Relaxed point defects in K2MgP2S6 (P21/c)

Each is one defect in a periodic cell, named by the atoms that it adds and removes. Nearby atoms may have rearranged, and its site needn't be the most stable one. Unless it was free, the lattice is the bulk crystal's, which may come from another functional.

Cl in place of one S atom (ClK12Mg6P12S35, charge -1), loosely relaxed in r2SCAN+rVV10:
66
Lattice="-7.7711 0 -7.1406 0 -12.1156 0 -10.7402 0 7.1421" pbc="T T T"
S -8.519 -6.642 -5.512
S -9.387 -0.916 -5.351
S -6.222 -11.413 -5.232
P -6.989 -5.403 -4.819
K -6.042 -2.379 -3.897
K -11.859 -2.228 -3.756
Mg -9.988 -5.858 -3.574
K -8.375 -9.719 -3.421
Cl -9.157 -3.595 -3.334
S -11.63 -8.134 -3.179
S -5.497 -8.113 -3.109
P -6.574 -6.405 -2.839
P -12.795 -6.602 -2.577
S -4.606 -11.145 -1.864
S -8.315 -6.783 -1.863
S -5.373 -5.027 -1.938
S -7.841 -0.648 -1.862
S -13.974 -0.815 -1.807
S -10.797 -11.088 -1.724
S -14.541 -7.056 -1.675
S -2.239 -6.815 -1.728
S -11.653 -5.25 -1.633
P -3.42 -0.426 -1.02
P -15.748 -0.472 -0.927
P -9.599 -0.378 -0.912
S -16.908 -2.078 -0.505
S -4.548 -2.019 -0.513
K -7.962 -3.816 -0.35
S -10.724 -1.986 -0.421
K -14.165 -3.868 -0.264
K -1.767 -3.846 -0.102
Mg -6.181 -12.084 0.001
K -10.403 -8.22 0.078
Mg -12.369 -0.008 0.121
K -4.428 -8.236 0.157
K -16.953 -8.504 0.254
S -1.652 -10.035 0.417
S -14.034 -10.134 0.625
S -7.81 -10.057 0.62
P -2.78 -11.645 0.909
P -15.17 -11.748 1.047
P -8.951 -11.671 1.046
S -15.927 -5.843 1.405
S -12.825 -7.155 1.73
S -9.943 -5.311 1.72
S -3.98 -5.218 1.715
S -4.525 -11.263 1.835
S -6.867 -7.005 1.784
S -7.751 -0.985 1.827
S -14.023 -1.053 1.897
S -10.699 -11.321 1.982
P -11.735 -5.682 2.558
P -5.69 -5.63 2.676
S -12.903 -4.081 2.931
S -6.818 -4.052 3.255
K -10.219 -2.322 3.329
Mg -14.528 -6.136 3.443
Mg -8.408 -6.118 3.676
K -6.605 -9.903 3.834
K -12.838 -9.806 3.834
S -10.059 -8.116 4.171
P -11.189 -6.482 4.558
S -12.398 -0.803 5.218
S -9.134 -11.186 5.332
S -10.032 -5.062 5.402
Mg -10.773 -0.026 7.096

Cl in place of one S atom (ClK12Mg6P12S35, atomic moments summing to 0.6 μB), relaxed in r2SCAN+rVV10:
66
Lattice="-7.7711 0 -7.1406 0 -12.1156 0 -10.7402 0 7.1421" pbc="T T T"
S -8.533 -6.822 -5.493
S -9.362 -1.017 -5.395
S -6.18 -11.328 -5.279
P -7.066 -5.698 -4.718
K -5.97 -2.32 -3.967
K -11.742 -2.288 -3.691
Mg -10.045 -5.959 -3.528
Cl -8.937 -3.777 -3.459
K -8.25 -9.87 -3.283
S -11.65 -8.121 -3.144
S -5.462 -8.098 -2.991
P -6.601 -6.465 -2.668
P -12.819 -6.564 -2.595
S -5.458 -4.986 -1.896
S -10.774 -11.179 -1.805
S -4.586 -11.073 -1.823
S -8.356 -6.851 -1.773
S -13.971 -0.843 -1.838
S -7.815 -0.773 -1.844
S -14.577 -6.985 -1.708
S -2.215 -6.875 -1.679
S -11.666 -5.209 -1.656
P -3.41 -0.393 -1.03
P -15.735 -0.477 -0.949
P -9.578 -0.432 -0.93
S -4.555 -1.999 -0.597
S -16.892 -2.075 -0.474
K -1.888 -3.791 -0.356
S -10.706 -2.026 -0.395
K -14.117 -3.805 -0.258
K -7.958 -3.789 -0.257
Mg -6.164 -12.089 0
K -16.852 -8.468 0.129
Mg -12.353 -0.013 0.059
K -10.529 -8.29 0.151
K -4.362 -8.33 0.294
S -14.002 -10.104 0.523
S -1.627 -10.078 0.511
S -7.805 -10.043 0.489
P -2.761 -11.702 0.939
P -15.139 -11.705 0.999
P -8.94 -11.641 0.993
S -16.019 -5.645 1.509
S -6.859 -6.979 1.735
S -10.038 -5.262 1.713
S -3.926 -5.233 1.709
S -12.953 -7.058 1.755
S -4.505 -11.361 1.882
S -10.696 -11.261 1.902
S -13.987 -0.988 1.879
S -7.743 -0.905 1.854
P -11.801 -5.637 2.603
P -5.674 -5.612 2.631
S -12.954 -4.04 3.068
S -6.795 -4.017 3.164
K -10.224 -2.251 3.327
Mg -14.54 -6.096 3.583
Mg -8.423 -6.071 3.602
K -6.642 -9.904 3.772
K -12.841 -9.823 3.78
S -10.068 -8.109 4.082
P -11.192 -6.498 4.559
S -12.391 -0.744 5.193
S -9.139 -11.22 5.289
S -10.026 -5.095 5.417
Mg -10.758 -0.02 7.096

Cl in place of one S atom (ClK12Mg6P12S35, charge +1), relaxed in r2SCAN+rVV10:
66
Lattice="-7.7711 0 -7.1406 0 -12.1156 0 -10.7402 0 7.1421" pbc="T T T"
Mg -7.766 -0.022 -7.118
S -8.516 -6.946 -5.41
S -6.105 -11.262 -5.279
S -9.349 -1.025 -5.326
P -7.177 -5.735 -4.594
Cl -8.247 -3.941 -4.181
K -5.567 -2.119 -3.785
K -11.81 -2.258 -3.723
Mg -10.179 -6.289 -3.544
Mg -3.857 -6.053 -3.516
K -8.168 -9.985 -3.215
S -11.789 -8.209 -3.077
S -5.567 -8.039 -2.941
P -12.879 -6.56 -2.583
P -6.666 -6.405 -2.54
S -10.738 -11.28 -1.906
S -13.99 -0.813 -1.896
S -4.575 -11.097 -1.784
S -5.505 -4.94 -1.814
S -7.796 -0.943 -1.837
S -14.644 -6.869 -1.688
S -2.251 -6.915 -1.678
S -8.462 -6.639 -1.676
S -11.639 -5.223 -1.715
P -15.74 -0.458 -0.968
P -9.564 -0.511 -0.97
P -3.387 -0.394 -0.956
S -4.534 -2.005 -0.518
K -1.891 -3.78 -0.425
S -16.855 -2.062 -0.431
S -10.701 -2.082 -0.409
K -14.051 -3.751 -0.235
Mg -12.335 -12.096 -0.045
Mg -6.16 -12.108 0.009
K -7.868 -3.721 0
K -16.829 -8.421 0.077
K -10.608 -8.305 0.202
S -7.812 -10.057 0.344
K -4.373 -8.4 0.318
S -13.984 -10.04 0.408
S -1.615 -10.089 0.612
P -15.093 -11.64 0.941
P -8.946 -11.637 0.922
P -2.761 -11.704 1.02
S -16.232 -5.355 1.615
S -13.078 -6.967 1.745
S -6.872 -6.97 1.709
S -3.885 -5.286 1.734
S -10.127 -5.226 1.7
S -10.7 -11.232 1.813
S -13.887 -0.89 1.813
S -4.524 -11.375 1.93
S -7.75 -0.841 1.871
P -11.877 -5.599 2.619
P -5.677 -5.625 2.621
S -13.009 -4 3.145
S -6.777 -4.009 3.134
K -10.25 -2.198 3.343
Mg -8.476 -6.046 3.556
K -12.872 -9.867 3.717
K -6.789 -9.898 3.698
S -10.116 -8.11 4.006
P -11.239 -6.518 4.54
S -9.187 -11.222 5.297
S -12.38 -0.738 5.254
S -10.058 -5.137 5.417

Cl in place of one S atom (ClK12Mg6P12S35, charge +1), relaxed in HSE06:
66
Lattice="-7.7711 0 -7.1406 0 -12.1156 0 -10.7402 0 7.1421" pbc="T T T"
Mg -7.761 -0.022 -7.118
S -8.519 -6.944 -5.401
S -6.091 -11.274 -5.289
S -9.35 -1.034 -5.349
P -7.183 -5.739 -4.586
Cl -8.228 -3.962 -4.187
K -5.559 -2.108 -3.783
K -11.817 -2.252 -3.719
Mg -10.184 -6.291 -3.544
Mg -3.852 -6.053 -3.515
K -8.171 -9.989 -3.22
S -11.794 -8.194 -3.079
S -5.574 -8.016 -2.951
P -12.874 -6.551 -2.588
P -6.667 -6.393 -2.543
S -10.74 -11.266 -1.894
S -14.006 -0.801 -1.882
S -4.576 -11.088 -1.763
S -5.5 -4.937 -1.832
S -7.814 -0.927 -1.826
S -14.634 -6.86 -1.701
S -2.239 -6.903 -1.687
S -8.461 -6.623 -1.692
S -11.636 -5.222 -1.721
P -15.749 -0.453 -0.958
P -9.577 -0.501 -0.964
P -3.391 -0.384 -0.952
S -4.531 -1.99 -0.521
K -1.895 -3.775 -0.433
S -16.856 -2.053 -0.431
S -10.701 -2.072 -0.408
K -14.048 -3.745 -0.237
Mg -12.336 -12.098 -0.045
Mg -6.165 -12.111 0.009
K -7.872 -3.72 0.001
K -16.819 -8.431 0.07
K -10.602 -8.306 0.206
S -7.813 -10.071 0.347
K -4.376 -8.399 0.315
S -13.984 -10.054 0.411
S -1.617 -10.108 0.612
P -15.085 -11.65 0.936
P -8.935 -11.651 0.914
P -2.76 -11.714 1.014
S -16.242 -5.374 1.625
S -6.876 -6.968 1.72
S -3.897 -5.293 1.749
S -10.136 -5.237 1.714
S -10.684 -11.248 1.799
S -13.075 -6.969 1.757
S -13.886 -0.897 1.804
S -4.518 -11.391 1.915
S -7.75 -0.855 1.862
P -11.88 -5.605 2.629
P -5.682 -5.633 2.629
S -13.006 -4.012 3.143
S -6.775 -4.022 3.135
K -10.252 -2.197 3.345
Mg -8.477 -6.046 3.559
K -12.867 -9.869 3.714
K -6.785 -9.901 3.704
S -10.117 -8.098 4.008
P -11.233 -6.51 4.534
S -9.185 -11.218 5.307
S -12.387 -0.721 5.27
S -10.058 -5.136 5.41

Cl in place of one S atom (ClK12Mg6P12S35, atomic moments summing to 0.6 μB), relaxed in HSE06:
66
Lattice="-7.7711 0 -7.1406 0 -12.1156 0 -10.7402 0 7.1421" pbc="T T T"
S -8.538 -6.736 -5.527
S -9.376 -0.963 -5.391
S -6.195 -11.385 -5.266
P -7.056 -5.67 -4.728
K -5.959 -2.308 -3.907
K -11.764 -2.249 -3.714
Mg -10.037 -5.895 -3.538
Cl -8.936 -3.737 -3.472
K -8.325 -9.855 -3.354
S -11.632 -8.086 -3.187
S -5.47 -8.107 -3.07
P -6.585 -6.475 -2.714
P -12.8 -6.556 -2.605
S -5.434 -5.023 -1.932
S -4.604 -11.104 -1.82
S -8.338 -6.845 -1.831
S -13.98 -0.796 -1.813
S -7.84 -0.687 -1.832
S -10.791 -11.118 -1.73
S -14.545 -6.997 -1.714
S -2.215 -6.834 -1.693
S -11.655 -5.214 -1.654
P -3.438 -0.407 -1.007
P -15.748 -0.453 -0.936
P -9.592 -0.387 -0.902
S -16.896 -2.056 -0.501
S -4.577 -1.994 -0.531
S -10.703 -1.996 -0.415
K -14.114 -3.778 -0.29
K -7.955 -3.785 -0.277
K -1.879 -3.778 -0.319
Mg -6.183 -12.074 0.022
K -10.504 -8.292 0.138
Mg -12.36 -0.014 0.101
K -16.832 -8.481 0.176
K -4.38 -8.293 0.263
S -1.631 -10.068 0.45
S -14.019 -10.135 0.598
S -7.819 -10.057 0.587
P -2.767 -11.67 0.916
P -15.154 -11.74 1.021
P -8.944 -11.667 1.034
S -16.028 -5.621 1.492
S -6.854 -6.954 1.748
S -10.019 -5.323 1.712
S -3.951 -5.19 1.724
S -12.931 -7.108 1.765
S -7.751 -0.957 1.839
S -10.696 -11.325 1.948
S -4.497 -11.303 1.857
S -14.008 -1.041 1.864
P -11.784 -5.677 2.588
P -5.679 -5.598 2.653
S -12.942 -4.082 2.998
S -6.804 -4.027 3.213
K -10.225 -2.298 3.332
Mg -14.523 -6.114 3.54
Mg -8.415 -6.086 3.624
K -6.617 -9.894 3.814
K -12.819 -9.833 3.834
S -10.062 -8.096 4.136
P -11.189 -6.485 4.554
S -12.429 -0.783 5.222
S -9.139 -11.181 5.329
S -10.03 -5.077 5.397
Mg -10.768 -0.021 7.087

Cl in place of one S atom (ClK12Mg6P12S35, charge -1), relaxed in HSE06:
66
Lattice="-7.7711 0 -7.1406 0 -12.1156 0 -10.7402 0 7.1421" pbc="T T T"
S -8.509 -6.64 -5.495
S -9.393 -0.924 -5.368
S -6.215 -11.429 -5.237
P -6.996 -5.401 -4.8
K -6.043 -2.383 -3.909
K -11.858 -2.233 -3.763
Mg -9.985 -5.853 -3.575
K -8.366 -9.704 -3.421
Cl -9.163 -3.597 -3.351
S -11.634 -8.12 -3.19
S -5.492 -8.101 -3.093
P -6.57 -6.405 -2.848
P -12.797 -6.597 -2.591
S -5.37 -5.029 -1.962
S -8.303 -6.767 -1.871
S -7.848 -0.633 -1.852
S -4.603 -11.136 -1.843
S -13.981 -0.806 -1.792
S -10.796 -11.078 -1.707
S -14.536 -7.056 -1.696
S -2.228 -6.804 -1.735
S -11.662 -5.254 -1.644
P -3.428 -0.42 -1.009
P -15.751 -0.46 -0.919
P -9.598 -0.363 -0.905
S -16.907 -2.06 -0.511
S -4.554 -2.005 -0.511
K -7.963 -3.818 -0.358
S -10.717 -1.965 -0.422
K -14.178 -3.881 -0.249
K -1.779 -3.848 -0.115
Mg -6.183 -12.082 0.002
K -10.406 -8.219 0.076
Mg -12.365 -0.009 0.124
K -4.415 -8.23 0.168
K -16.943 -8.502 0.263
S -1.655 -10.053 0.427
S -14.035 -10.156 0.632
S -7.81 -10.068 0.629
P -2.781 -11.653 0.906
P -15.169 -11.761 1.048
P -8.948 -11.675 1.043
S -15.944 -5.847 1.429
S -12.826 -7.159 1.74
S -9.948 -5.325 1.725
S -3.985 -5.222 1.718
S -4.52 -11.275 1.831
S -6.865 -6.997 1.78
S -7.754 -0.986 1.816
S -14.02 -1.065 1.877
S -10.69 -11.337 1.977
P -11.733 -5.694 2.56
P -5.688 -5.635 2.673
S -12.902 -4.104 2.928
S -6.814 -4.065 3.246
K -10.224 -2.331 3.325
Mg -14.525 -6.146 3.441
Mg -8.405 -6.12 3.667
K -6.607 -9.896 3.838
K -12.837 -9.8 3.834
S -10.058 -8.101 4.175
P -11.187 -6.476 4.549
S -12.412 -0.797 5.233
S -9.137 -11.182 5.35
S -10.031 -5.064 5.386
Mg -10.776 -0.023 7.1
